Relaxed structures from a DFT study of Re on Hf's site beside a vacancy of S in free-standing monolayer 1T-HfS2

They can include metastable forms and reference structures, such as a clean host or a free molecule. Learned potentials proposed many of the starting structures, and made any amorphous part.

A slab (Hf35ReS71, charge +1, net moment 4 μB), relaxed in HSE06:
107
Lattice="21.8967 0 0 -10.9484 18.9631 0 0 0 19" pbc="T T F"
S 0 4.154 8.033
S 3.78 4.266 7.961
S 18.117 4.266 7.963
S 10.948 16.766 7.96
S 1.704 1.006 8.083
S 20.192 1.006 8.083
S 5.473 1.061 8.101
S 9.125 1.06 8.135
S 12.772 1.059 8.135
S 16.423 1.061 8.101
S 7.319 4.222 8.141
S 14.577 4.222 8.142
S -1.847 7.372 8.087
S 1.847 7.372 8.087
S 5.496 7.375 8.137
S 16.401 7.375 8.138
S -3.663 10.531 8.127
S 0 10.534 8.106
S 3.663 10.531 8.127
S 7.31 10.526 8.147
S 14.587 10.526 8.147
S -5.484 13.692 8.124
S -1.828 13.692 8.123
S 1.828 13.692 8.124
S 5.484 13.692 8.124
S 9.123 13.667 8.106
S 12.774 13.667 8.106
S -3.656 16.849 8.111
S 3.656 16.849 8.111
S -7.307 16.862 8.07
S 0 16.852 8.124
S 7.307 16.862 8.071
S 10.948 4.223 8.158
S 9.131 7.372 8.172
S 12.766 7.372 8.173
S 10.948 10.519 8.155
Hf 2.037 3.244 9.202
Hf 19.86 3.244 9.205
Re 10.948 18.79 9.358
Hf 0.001 6.307 9.468
Hf -1.819 9.489 9.529
Hf 1.819 9.49 9.53
Hf -5.497 15.804 9.542
Hf 5.497 15.805 9.544
Hf 9.162 15.827 9.477
Hf 12.735 15.827 9.478
Hf -3.664 18.938 9.53
Hf 3.665 18.938 9.531
Hf -7.355 18.956 9.487
Hf 7.356 18.956 9.487
Hf 5.55 3.136 9.56
Hf 16.347 3.136 9.561
Hf 9.144 3.152 9.579
Hf 12.753 3.152 9.579
Hf 7.314 6.327 9.601
Hf 10.949 6.329 9.617
Hf 14.584 6.327 9.603
Hf -3.681 6.384 9.558
Hf 3.681 6.384 9.558
Hf 5.496 9.51 9.571
Hf 9.128 9.489 9.601
Hf 12.769 9.489 9.602
Hf 16.401 9.51 9.571
Hf -3.656 12.647 9.557
Hf 0 12.649 9.555
Hf 3.656 12.648 9.556
Hf 10.949 12.646 9.557
Hf 7.316 12.666 9.569
Hf 14.581 12.665 9.568
Hf -1.83 15.798 9.555
Hf 1.83 15.798 9.555
Hf 0 18.947 9.555
S -1.812 5.137 10.841
S 1.813 5.136 10.84
S 3.55 2.153 10.861
S 18.346 2.153 10.862
S 0 8.37 10.939
S 10.948 14.789 10.949
S -5.53 17.932 10.95
S -9.24 17.974 10.882
S 9.241 17.974 10.882
S 7.285 2.086 11
S 10.948 2.09 11.012
S 14.612 2.086 11
S 5.45 5.249 10.981
S 16.447 5.249 10.982
S 9.118 5.252 11.03
S 12.778 5.252 11.03
S -3.631 8.415 10.99
S 3.631 8.415 10.99
S 7.29 8.431 11.024
S 10.948 8.432 11.04
S 14.607 8.431 11.024
S -5.474 11.594 10.999
S -1.823 11.572 10.977
S 1.823 11.573 10.978
S 5.474 11.594 10.999
S 9.128 11.607 11.01
S 12.769 11.607 11.01
S 0 14.746 10.986
S -7.333 14.783 10.96
S -3.667 14.758 10.98
S 3.667 14.757 10.98
S 7.333 14.783 10.96
S -1.841 17.907 10.981
S 1.841 17.907 10.981
S 5.53 17.932 10.95

A slab (Hf35ReS71, net moment 3 μB), relaxed in HSE06:
107
Lattice="21.8967 0 0 -10.9484 18.9631 0 0 0 19" pbc="T T F"
S 10.947 16.735 7.914
S 3.774 4.248 8.026
S 18.123 4.248 8.027
S 0 4.149 8.088
S -1.846 7.371 8.144
S 1.846 7.371 8.143
S 1.658 0.96 8.236
S 5.464 1.046 8.197
S 9.122 1.047 8.219
S 12.776 1.047 8.22
S 16.434 1.045 8.197
S 20.241 0.959 8.236
S 7.318 4.211 8.205
S 10.949 4.211 8.219
S 14.58 4.211 8.205
S 5.492 7.37 8.189
S 9.129 7.366 8.219
S 12.768 7.366 8.219
S 16.405 7.37 8.19
S -3.661 10.538 8.19
S 0 10.539 8.172
S 3.661 10.538 8.189
S 7.305 10.53 8.197
S 10.948 10.515 8.191
S 14.592 10.531 8.198
S -5.484 13.706 8.198
S -1.83 13.696 8.204
S 1.829 13.696 8.204
S 5.484 13.706 8.197
S 9.121 13.684 8.164
S 12.775 13.685 8.165
S -3.664 16.846 8.204
S 0 16.847 8.213
S 3.664 16.846 8.203
S -7.319 16.876 8.165
S 7.319 16.875 8.164
Hf 2.03 3.222 9.269
Hf 19.868 3.222 9.269
Hf 0 6.3 9.525
Re 10.95 18.591 9.488
Hf 5.543 3.118 9.627
Hf 9.141 3.144 9.643
Hf 12.756 3.144 9.643
Hf 16.355 3.117 9.627
Hf -3.683 6.379 9.614
Hf 3.683 6.379 9.613
Hf -1.823 9.491 9.59
Hf 1.823 9.491 9.59
Hf 5.506 9.522 9.623
Hf 9.129 9.502 9.64
Hf 12.769 9.502 9.64
Hf 16.391 9.523 9.624
Hf -3.67 12.656 9.634
Hf 0 12.654 9.631
Hf 3.67 12.655 9.633
Hf 7.341 12.703 9.628
Hf 10.949 12.674 9.579
Hf 14.554 12.706 9.629
Hf -5.538 15.812 9.643
Hf -1.843 15.801 9.644
Hf 1.842 15.801 9.644
Hf 5.537 15.812 9.642
Hf 9.243 15.898 9.562
Hf 12.65 15.903 9.564
Hf -7.414 18.946 9.605
Hf -3.687 18.93 9.622
Hf 0.001 18.941 9.639
Hf 3.688 18.929 9.622
Hf 7.417 18.946 9.604
Hf 7.312 6.324 9.652
Hf 10.949 6.333 9.663
Hf 14.585 6.324 9.652
S 3.551 2.171 10.947
S 18.347 2.169 10.947
S -1.808 5.131 10.897
S 1.809 5.131 10.897
S 5.451 5.255 11.038
S 16.446 5.254 11.038
S -3.632 8.41 11.044
S 0 8.366 10.996
S 3.633 8.41 11.044
S -1.825 11.566 11.046
S 1.825 11.566 11.045
S -7.349 14.777 11.042
S 7.348 14.776 11.041
S 10.947 14.759 11.036
S -9.207 17.937 11.042
S 9.21 17.935 11.041
S 7.286 2.093 11.079
S 10.949 2.095 11.086
S 14.612 2.093 11.079
S 9.12 5.257 11.084
S 12.777 5.256 11.084
S 7.294 8.431 11.071
S 10.948 8.434 11.082
S 14.602 8.431 11.071
S -5.482 11.588 11.06
S 5.482 11.587 11.059
S 9.138 11.602 11.054
S 12.759 11.602 11.055
S 0 14.742 11.068
S -3.671 14.751 11.064
S 3.672 14.751 11.063
S -5.528 17.928 11.053
S -1.84 17.906 11.069
S 1.841 17.906 11.07
S 5.529 17.927 11.052

A slab (Hf35ReS71, charge -1), relaxed in r2SCAN+rVV10:
107
Lattice="21.7999 0 0 -10.8999 18.8793 0 0 0 19" pbc="T T F"
S 10.899 16.619 7.847
S 3.775 4.215 7.946
S 18.021 4.217 7.947
S -0.001 4.131 8.003
S 5.474 7.338 8.109
S 9.087 7.318 8.143
S 12.71 7.318 8.145
S 16.322 7.338 8.111
S -1.849 7.356 8.054
S 1.844 7.355 8.053
S -3.647 10.514 8.133
S -0.002 10.518 8.12
S 3.643 10.514 8.132
S 7.267 10.494 8.12
S 10.899 10.462 8.1
S 14.529 10.494 8.121
S 9.077 13.634 8.086
S 12.72 13.634 8.084
S 5.407 1.005 8.214
S 9.072 1.017 8.233
S 12.724 1.018 8.233
S 16.39 1.007 8.215
S 7.283 4.166 8.164
S 10.899 4.166 8.183
S 14.513 4.168 8.166
S -5.457 13.674 8.177
S -1.823 13.658 8.197
S 1.819 13.658 8.197
S 5.453 13.674 8.177
S -7.28 16.819 8.163
S -3.657 16.773 8.228
S -0.002 16.772 8.237
S 3.654 16.773 8.229
S 7.275 16.82 8.165
S 1.571 0.92 8.273
S 20.231 0.924 8.275
Hf 2.033 3.202 9.185
Hf 19.764 3.204 9.183
Hf -0.001 6.279 9.414
Hf 3.673 6.356 9.527
Hf 18.123 6.357 9.531
Hf -1.818 9.459 9.527
Hf 1.816 9.46 9.526
Hf 10.898 12.664 9.493
Hf 9.243 15.887 9.534
Hf 12.556 15.883 9.532
Re 10.892 18.285 9.511
Hf 5.509 3.082 9.59
Hf 9.095 3.118 9.621
Hf 12.702 3.118 9.621
Hf 16.288 3.081 9.591
Hf 7.279 6.295 9.588
Hf 10.899 6.305 9.597
Hf 14.518 6.295 9.591
Hf 5.489 9.494 9.554
Hf 9.093 9.475 9.552
Hf 12.703 9.476 9.553
Hf 16.307 9.494 9.556
Hf -3.669 12.613 9.611
Hf -0.001 12.611 9.618
Hf 3.667 12.615 9.611
Hf 7.331 12.676 9.574
Hf 14.465 12.677 9.574
Hf -7.506 18.828 9.649
Hf -3.713 18.839 9.648
Hf 3.713 18.839 9.648
Hf -1.848 15.74 9.671
Hf 1.847 15.74 9.672
Hf -5.553 15.756 9.673
Hf 5.554 15.758 9.675
Hf 7.51 18.828 9.652
Hf 0 18.851 9.663
S -1.798 5.11 10.799
S 1.795 5.11 10.798
S 3.501 2.184 10.92
S 18.297 2.186 10.921
S -0.001 8.317 10.919
S 5.415 5.244 10.975
S 9.076 5.247 11.036
S 12.72 5.246 11.038
S 16.381 5.244 10.977
S -3.618 8.367 10.974
S 3.615 8.366 10.972
S 7.265 8.395 10.998
S 10.898 8.4 11.006
S 14.531 8.396 11
S -5.471 11.524 11.014
S -1.823 11.5 11.013
S 1.819 11.499 11.013
S 5.468 11.522 11.013
S 9.104 11.538 10.982
S 12.693 11.539 10.982
S 10.9 14.642 11.006
S -7.334 14.687 11.035
S 7.332 14.686 11.036
S 7.238 2.103 11.077
S 10.898 2.102 11.087
S 14.558 2.104 11.078
S -3.665 14.671 11.076
S -0.002 14.664 11.084
S 3.661 14.669 11.077
S -9.221 17.798 11.145
S -5.534 17.849 11.088
S -1.842 17.83 11.099
S 1.838 17.83 11.1
S 5.53 17.848 11.089
S 9.215 17.799 11.153

A slab (Hf35ReS71, charge -1, net moment 2 μB), relaxed in r2SCAN+rVV10:
107
Lattice="21.7999 0 0 -10.8999 18.8793 0 0 0 19" pbc="T T F"
S 3.765 4.212 7.925
S 10.953 16.64 7.873
S -0.015 4.107 8.031
S 18.026 4.223 7.951
S -1.845 7.344 8.046
S 1.834 7.341 8.029
S 7.289 4.181 8.121
S 10.9 4.181 8.14
S 14.511 4.182 8.143
S 5.47 7.342 8.075
S 9.093 7.33 8.11
S 12.711 7.332 8.126
S 16.322 7.342 8.094
S -3.648 10.502 8.105
S -0.003 10.5 8.077
S 3.642 10.505 8.089
S 7.273 10.495 8.088
S 10.904 10.476 8.092
S 14.529 10.489 8.105
S -1.823 13.645 8.139
S 1.82 13.647 8.135
S 12.724 13.63 8.09
S -5.457 13.654 8.137
S 5.456 13.667 8.125
S 9.092 13.651 8.077
S -7.278 16.801 8.136
S 7.277 16.821 8.127
S 5.428 1.02 8.151
S 9.074 1.031 8.177
S 12.72 1.036 8.18
S 16.373 1.026 8.179
S -3.648 16.776 8.166
S -0.001 16.777 8.169
S 3.651 16.781 8.166
S 1.584 0.917 8.277
S 20.181 0.944 8.282
Hf 2.035 3.212 9.195
Hf 19.745 3.243 9.238
Hf 0 6.278 9.427
Hf 7.281 6.301 9.549
Hf 3.671 6.354 9.504
Hf 18.115 6.362 9.528
Hf -1.817 9.44 9.498
Hf 1.818 9.441 9.491
Hf 5.483 9.481 9.516
Hf 9.089 9.459 9.529
Hf 12.703 9.458 9.549
Hf 16.314 9.475 9.542
Hf 10.886 12.631 9.495
Hf 7.324 12.663 9.535
Hf 12.609 15.805 9.545
Hf 9.223 15.901 9.516
Re 10.779 18.34 9.493
Hf 5.526 3.12 9.561
Hf 9.102 3.141 9.589
Hf 12.692 3.14 9.598
Hf 16.266 3.109 9.587
Hf 10.898 6.302 9.575
Hf 14.511 6.297 9.575
Hf -3.652 12.59 9.568
Hf 0.004 12.59 9.559
Hf 3.66 12.595 9.556
Hf 14.486 12.634 9.559
Hf -5.508 15.731 9.604
Hf -1.829 15.727 9.601
Hf 1.839 15.731 9.596
Hf 5.524 15.739 9.613
Hf -3.661 18.85 9.596
Hf 7.405 18.841 9.613
Hf -7.361 18.865 9.569
Hf 0.008 18.863 9.606
Hf 3.68 18.851 9.599
S -1.801 5.133 10.831
S 1.802 5.113 10.803
S 3.54 2.168 10.894
S 18.257 2.171 10.923
S 0.002 8.325 10.907
S 7.247 2.094 11.037
S 10.892 2.088 11.045
S 5.426 5.243 10.955
S 9.07 5.245 11.01
S 12.713 5.245 11.026
S 16.365 5.246 10.975
S -3.617 8.372 10.975
S 3.62 8.366 10.952
S 7.261 8.395 10.969
S 10.891 8.398 10.997
S 14.53 8.396 10.991
S -5.456 11.524 10.993
S -1.814 11.503 10.974
S 1.82 11.501 10.968
S 5.462 11.527 10.969
S 9.093 11.542 10.965
S 12.697 11.541 10.976
S -7.303 14.683 11.005
S -3.651 14.672 11.021
S 0.002 14.661 11.02
S 3.652 14.669 11.015
S 7.319 14.694 10.988
S 10.897 14.662 10.989
S -9.223 17.83 10.995
S -5.516 17.844 11.031
S -1.836 17.821 11.041
S 1.826 17.819 11.04
S 5.494 17.837 11.043
S 14.54 2.092 11.055
S 9.132 17.82 11.127

A slab (Hf35ReS71, charge -2, net moment 1 μB), relaxed in r2SCAN+rVV10:
107
Lattice="21.7999 0 0 -10.8999 18.8793 0 0 0 19" pbc="T T F"
S 10.898 16.628 7.844
S 3.77 4.21 7.938
S 18.026 4.211 7.937
S -0.002 4.123 8.009
S -1.845 7.352 8.037
S 1.84 7.353 8.037
S 5.472 7.34 8.089
S 9.086 7.321 8.123
S 12.708 7.321 8.123
S 16.323 7.341 8.087
S -3.647 10.514 8.111
S -0.002 10.513 8.091
S 3.643 10.514 8.112
S 7.266 10.494 8.101
S 10.897 10.467 8.085
S 14.528 10.494 8.101
S 9.076 13.64 8.076
S 12.717 13.641 8.075
S 5.403 1.008 8.21
S 9.071 1.022 8.222
S 12.727 1.022 8.221
S 16.394 1.007 8.21
S 7.282 4.169 8.152
S 10.897 4.168 8.16
S 14.512 4.17 8.15
S -5.459 13.675 8.16
S -1.824 13.657 8.172
S 1.821 13.657 8.173
S 5.454 13.676 8.16
S -7.281 16.823 8.159
S -3.66 16.778 8.213
S -0.001 16.775 8.216
S 3.657 16.777 8.213
S 7.28 16.825 8.162
S 1.572 0.922 8.277
S 20.229 0.926 8.284
Hf 2.037 3.205 9.198
Hf 19.759 3.209 9.2
Hf -0.002 6.272 9.415
Hf 3.673 6.351 9.517
Hf 18.121 6.353 9.516
Hf -1.821 9.443 9.505
Hf 1.816 9.443 9.506
Hf 5.484 9.479 9.534
Hf 9.093 9.462 9.534
Hf 12.702 9.463 9.534
Hf 16.31 9.482 9.534
Hf 10.897 12.654 9.481
Hf 9.245 15.887 9.53
Hf 12.556 15.887 9.53
Re 10.911 18.287 9.518
Hf 5.514 3.092 9.586
Hf 9.097 3.13 9.616
Hf 12.697 3.132 9.615
Hf 16.282 3.095 9.585
Hf 7.278 6.293 9.574
Hf 10.897 6.299 9.583
Hf 14.516 6.295 9.572
Hf -3.668 12.604 9.587
Hf -0.003 12.597 9.59
Hf 3.663 12.603 9.588
Hf 7.328 12.663 9.557
Hf 14.465 12.668 9.558
Hf -1.848 15.738 9.648
Hf 1.842 15.737 9.649
Hf -3.714 18.848 9.64
Hf 3.706 18.849 9.637
Hf -5.552 15.755 9.661
Hf 5.55 15.753 9.66
Hf -7.507 18.831 9.653
Hf 7.501 18.835 9.655
Hf -0.003 18.859 9.65
S -1.799 5.115 10.806
S 1.794 5.113 10.804
S 3.51 2.179 10.927
S 18.282 2.181 10.928
S -0.002 8.32 10.909
S 5.419 5.244 10.971
S 9.075 5.246 11.033
S 12.721 5.246 11.033
S 16.375 5.243 10.97
S -3.62 8.364 10.968
S 3.615 8.364 10.968
S 7.265 8.394 10.984
S 10.897 8.397 10.998
S 14.53 8.394 10.983
S -5.469 11.52 10.995
S -1.822 11.497 10.99
S 1.818 11.498 10.991
S 5.465 11.519 10.995
S 9.101 11.536 10.968
S 12.692 11.536 10.968
S 10.898 14.637 10.998
S -7.332 14.681 11.024
S 7.328 14.682 11.022
S 7.24 2.101 11.077
S 10.898 2.095 11.078
S 14.555 2.101 11.075
S -3.66 14.666 11.056
S -0.001 14.658 11.06
S 3.658 14.667 11.056
S -5.527 17.843 11.083
S -1.838 17.824 11.084
S 1.837 17.825 11.083
S 5.526 17.845 11.081
S 9.219 17.798 11.149
S -9.21 17.794 11.156

A slab (Hf35ReS71, charge -2, net moment 1 μB), relaxed in r2SCAN+rVV10:
107
Lattice="21.7999 0 0 -10.8999 18.8793 0 0 0 19" pbc="T T F"
S 1.789 1.038 7.905
S 20.018 1.039 7.908
S 5.437 1.048 8.098
S 12.719 1.045 8.148
S 16.366 1.049 8.094
S 0.001 4.237 8.074
S 3.589 4.169 8.112
S 7.263 4.204 8.147
S 14.539 4.206 8.146
S 18.214 4.17 8.112
S -7.272 16.778 8.118
S 7.276 16.779 8.11
S 10.904 16.84 8.071
S 9.082 1.044 8.15
S 10.901 4.2 8.165
S -1.807 7.338 8.204
S 1.809 7.337 8.202
S 5.428 7.335 8.194
S 9.081 7.349 8.189
S 16.375 7.337 8.198
S 12.723 7.35 8.191
S -3.625 10.481 8.23
S 0 10.474 8.234
S 3.626 10.481 8.223
S 7.259 10.494 8.213
S 10.903 10.491 8.197
S 14.545 10.495 8.22
S -5.452 13.631 8.21
S -1.818 13.62 8.218
S 1.818 13.62 8.213
S 5.455 13.631 8.2
S 9.083 13.638 8.169
S 12.723 13.639 8.173
S -3.642 16.763 8.169
S 0 16.765 8.18
S 3.643 16.764 8.162
Hf 3.467 0.036 9.508
Hf 18.333 0.035 9.505
Re 0.005 0.518 9.463
Hf -1.654 2.932 9.465
Hf 1.656 2.929 9.465
Hf 5.368 3.118 9.521
Hf 16.433 3.119 9.518
Hf 9.171 15.859 9.508
Hf 12.632 15.859 9.513
Hf 7.203 0.009 9.57
Hf 10.901 0.003 9.594
Hf 14.598 0.009 9.564
Hf 9.059 3.132 9.584
Hf 12.742 3.132 9.583
Hf -3.585 6.206 9.607
Hf 0.001 6.2 9.632
Hf 3.586 6.204 9.605
Hf 7.241 6.271 9.602
Hf 10.901 6.283 9.611
Hf 14.561 6.272 9.604
Hf 5.442 9.423 9.646
Hf 9.078 9.448 9.63
Hf 12.724 9.448 9.634
Hf -7.286 12.633 9.65
Hf 7.288 12.632 9.641
Hf 10.901 12.631 9.6
Hf -1.832 15.746 9.631
Hf 1.835 15.746 9.626
Hf -5.5 15.772 9.627
Hf 5.502 15.772 9.617
Hf -5.44 9.424 9.653
Hf -1.813 9.402 9.673
Hf 1.816 9.402 9.669
Hf -3.646 12.591 9.661
Hf 0.001 12.578 9.662
Hf 3.649 12.591 9.653
S -9.267 18.043 10.879
S 9.268 18.042 10.875
S 3.556 2.084 10.962
S 7.228 2.098 10.999
S 10.902 2.1 11.022
S 14.575 2.097 10.996
S 18.246 2.083 10.958
S -1.78 5.09 11.004
S 1.784 5.09 11.003
S 5.432 5.196 11.023
S 9.075 5.228 11.037
S 12.726 5.228 11.038
S 16.371 5.195 11.024
S -7.329 14.752 11.034
S 7.33 14.752 11.025
S 10.899 14.752 11.006
S -5.519 17.879 10.989
S -1.835 17.854 11.026
S 1.84 17.853 11.023
S 5.521 17.877 10.982
S -3.63 8.335 11.076
S 0.003 8.342 11.086
S 3.634 8.337 11.071
S 7.269 8.371 11.064
S 10.9 8.382 11.062
S 14.532 8.369 11.069
S -5.463 11.539 11.086
S -1.82 11.531 11.095
S 1.826 11.531 11.09
S 5.466 11.54 11.077
S 9.099 11.555 11.063
S 12.7 11.555 11.067
S -3.654 14.708 11.066
S 0.003 14.7 11.067
S 3.658 14.708 11.058

A slab (Hf35ReS71, charge +2, net moment 3 μB), relaxed in HSE06:
107
Lattice="21.8967 0 0 -10.9484 18.9631 0 0 0 19" pbc="T T F"
S 3.809 4.277 7.932
S 18.083 4.275 7.945
S -0.005 4.131 8.035
S 10.944 16.747 8.039
S 5.469 1.046 8.116
S 16.426 1.046 8.136
S 7.33 4.219 8.146
S -1.858 7.379 8.061
S 1.853 7.381 8.058
S 5.514 7.386 8.125
S 16.38 7.383 8.132
S -3.673 10.536 8.127
S -0.001 10.544 8.099
S 3.67 10.54 8.13
S -5.493 13.689 8.145
S -1.829 13.697 8.139
S 1.83 13.699 8.145
S -7.333 16.837 8.125
S -3.656 16.849 8.135
S 7.327 16.839 8.143
S 1.646 0.985 8.184
S 20.244 0.987 8.196
S 9.125 1.054 8.162
S 12.775 1.054 8.172
S 10.95 4.22 8.179
S 14.568 4.217 8.159
S 9.138 7.377 8.187
S 12.759 7.376 8.191
S 7.32 10.534 8.166
S 10.948 10.531 8.196
S 14.573 10.53 8.165
S 5.49 13.694 8.158
S 9.136 13.687 8.177
S 12.756 13.685 8.17
S 0.001 16.853 8.157
S 3.657 16.851 8.152
Hf 2.072 3.292 9.184
Hf 19.821 3.293 9.197
Re 10.949 18.619 9.324
Hf 0 6.325 9.419
Hf -3.698 6.404 9.537
Hf 3.696 6.404 9.528
Hf -1.819 9.494 9.514
Hf 1.817 9.494 9.514
Hf -7.31 18.947 9.507
Hf 7.308 18.948 9.525
Hf 5.566 3.147 9.565
Hf 16.327 3.148 9.584
Hf 9.148 3.154 9.6
Hf 12.746 3.154 9.61
Hf 7.319 6.329 9.606
Hf 10.947 6.326 9.637
Hf 14.574 6.329 9.617
Hf 5.493 9.508 9.577
Hf 9.129 9.478 9.631
Hf 12.764 9.478 9.634
Hf 16.402 9.507 9.578
Hf -3.648 12.642 9.565
Hf -0.001 12.646 9.564
Hf 3.646 12.641 9.575
Hf 7.301 12.635 9.602
Hf 10.946 12.624 9.635
Hf 14.594 12.632 9.594
Hf -9.1 15.759 9.612
Hf -5.468 15.794 9.558
Hf -1.823 15.792 9.581
Hf 1.822 15.792 9.589
Hf 5.468 15.794 9.578
Hf 9.1 15.762 9.624
Hf -3.648 18.938 9.56
Hf -0.002 18.946 9.591
Hf 3.645 18.937 9.578
S 3.547 2.166 10.848
S -1.818 5.154 10.814
S 1.818 5.15 10.806
S 18.349 2.167 10.866
S -0.001 8.359 10.916
S -9.268 17.961 10.895
S 9.274 17.961 10.904
S 7.279 2.09 11.015
S 10.944 2.091 11.041
S 14.612 2.092 11.032
S 5.441 5.256 10.971
S 9.112 5.253 11.045
S 16.453 5.259 10.984
S -3.627 8.416 10.983
S 3.625 8.411 10.979
S 7.28 8.424 11.035
S 14.615 8.428 11.04
S -5.466 11.586 11.017
S -1.823 11.561 10.982
S 1.817 11.56 10.985
S 5.464 11.582 11.022
S -3.665 14.748 11.002
S -0.004 14.736 11.013
S 3.658 14.747 11.015
S -7.295 14.756 11.023
S 7.296 14.754 11.037
S 10.95 14.768 11.039
S -5.531 17.927 10.979
S -1.845 17.903 11.013
S 1.837 17.902 11.022
S 5.529 17.927 10.999
S 12.778 5.255 11.052
S 10.946 8.425 11.068
S 9.113 11.592 11.056
S 12.783 11.594 11.053

A slab (Hf35ReS71, charge +1, net moment 2 μB), relaxed in HSE06:
107
Lattice="21.8967 0 0 -10.9484 18.9631 0 0 0 19" pbc="T T F"
S 3.795 4.249 7.935
S 18.089 4.258 7.994
S 11.006 16.729 7.987
S 5.459 1.026 8.144
S -0.026 4.118 8.063
S 7.325 4.205 8.143
S -1.859 7.368 8.084
S 1.844 7.371 8.062
S 5.505 7.375 8.112
S 16.387 7.374 8.149
S -3.666 10.533 8.14
S -0.001 10.541 8.106
S 3.665 10.544 8.118
S 7.317 10.539 8.139
S 1.834 13.701 8.15
S 5.492 13.72 8.147
S 9.148 13.702 8.142
S 12.785 13.68 8.146
S -7.313 16.842 8.141
S 9.118 1.04 8.181
S 12.776 1.049 8.193
S 16.44 1.046 8.2
S 10.951 4.21 8.182
S 14.573 4.209 8.185
S 9.139 7.368 8.165
S 12.766 7.369 8.188
S 10.959 10.524 8.163
S 14.588 10.525 8.164
S -5.48 13.693 8.161
S -1.826 13.698 8.154
S -3.656 16.844 8.164
S 0.001 16.85 8.174
S 3.668 16.856 8.175
S 7.325 16.903 8.159
S 1.607 0.932 8.255
S 20.259 0.967 8.322
Hf 2.057 3.243 9.185
Hf 19.819 3.28 9.265
Hf 0.005 6.312 9.44
Hf 3.695 6.392 9.524
Hf -1.813 9.492 9.528
Hf 1.829 9.492 9.516
Re 10.872 18.513 9.467
Hf -7.372 18.939 9.532
Hf 5.555 3.131 9.563
Hf 9.141 3.148 9.601
Hf 12.742 3.149 9.624
Hf 16.323 3.137 9.63
Hf 7.314 6.33 9.586
Hf 10.942 6.332 9.626
Hf 14.569 6.329 9.63
Hf 18.197 6.401 9.566
Hf 5.511 9.53 9.552
Hf 9.123 9.498 9.587
Hf 12.759 9.492 9.623
Hf 16.399 9.51 9.588
Hf -3.649 12.643 9.581
Hf 0.011 12.647 9.572
Hf 3.674 12.648 9.575
Hf 14.586 12.643 9.598
Hf 7.35 12.712 9.574
Hf 10.934 12.657 9.574
Hf -5.483 15.797 9.594
Hf -1.821 15.791 9.604
Hf 1.845 15.793 9.598
Hf 5.528 15.795 9.611
Hf 12.769 15.772 9.593
Hf 9.234 15.928 9.568
Hf -3.67 18.929 9.59
Hf -0.003 18.94 9.607
Hf 3.657 18.928 9.603
Hf 7.333 18.942 9.638
S 1.823 5.13 10.807
S 3.55 2.167 10.871
S 18.329 2.193 10.944
S -1.813 5.163 10.856
S 0.009 8.358 10.925
S 7.275 2.096 11.028
S 5.445 5.255 10.964
S 9.106 5.258 11.035
S 16.443 5.273 11.013
S -3.625 8.419 11
S 3.635 8.406 10.965
S 7.288 8.429 11.008
S 10.936 8.432 11.046
S 14.606 8.433 11.043
S -5.465 11.581 11.026
S -1.813 11.558 10.992
S 1.831 11.557 10.983
S 5.483 11.582 10.996
S 9.129 11.597 11.019
S 12.77 11.595 11.031
S -7.304 14.745 11.028
S -3.658 14.74 11.025
S 0.006 14.73 11.023
S 3.668 14.74 11.02
S 7.336 14.763 11.007
S 10.963 14.755 11.027
S -9.269 17.916 10.966
S -5.538 17.922 11.009
S -1.844 17.9 11.035
S 1.83 17.897 11.04
S 10.934 2.093 11.054
S 14.592 2.093 11.065
S 12.765 5.261 11.057
S 5.502 17.915 11.055
S 9.184 17.914 11.055
